Relaxed structures from a DFT study of the 180° domain wall on (11-20) in wurtzite GaN

They can include metastable forms and reference structures, such as a clean host or a free molecule. Learned potentials proposed many of the starting structures, and made any amorphous part.

The unit cell (GaN), relaxed in r2SCAN+rVV10:
{"group": "P6_3mc", "cell": {"a": 3.272, "c": 5.099}, "sites": [["Ga", "2b", "1/3", "2/3", 0.0581], ["N", "2b", "1/3", "2/3", 0.4419]]}

The unit cell (GaN), relaxed in LDA:
{"group": "P6_3mc", "cell": {"a": 3.247, "c": 5.065}, "sites": [["Ga", "2b", "1/3", "2/3", 0.0582], ["N", "2b", "1/3", "2/3", 0.4418]]}

The unit cell (GaN), relaxed in HSE06:
{"group": "P6_3mc", "cell": {"a": 3.28, "c": 5.103}, "sites": [["Ga", "2b", "1/3", "2/3", 0.0579], ["N", "2b", "1/3", "2/3", 0.4421]]}

The unit cell (GaN), relaxed in r2SCAN:
{"group": "P6_3mc", "cell": {"a": 3.279, "c": 5.111}, "sites": [["Ga", "2b", "1/3", "2/3", 0.0582], ["N", "2b", "1/3", "2/3", 0.4418]]}

The unit cell (GaN), relaxed in PBEsol:
{"group": "P6_3mc", "cell": {"a": 3.278, "c": 5.11}, "sites": [["Ga", "2b", "1/3", "2/3", 0.0582], ["N", "2b", "1/3", "2/3", 0.4418]]}
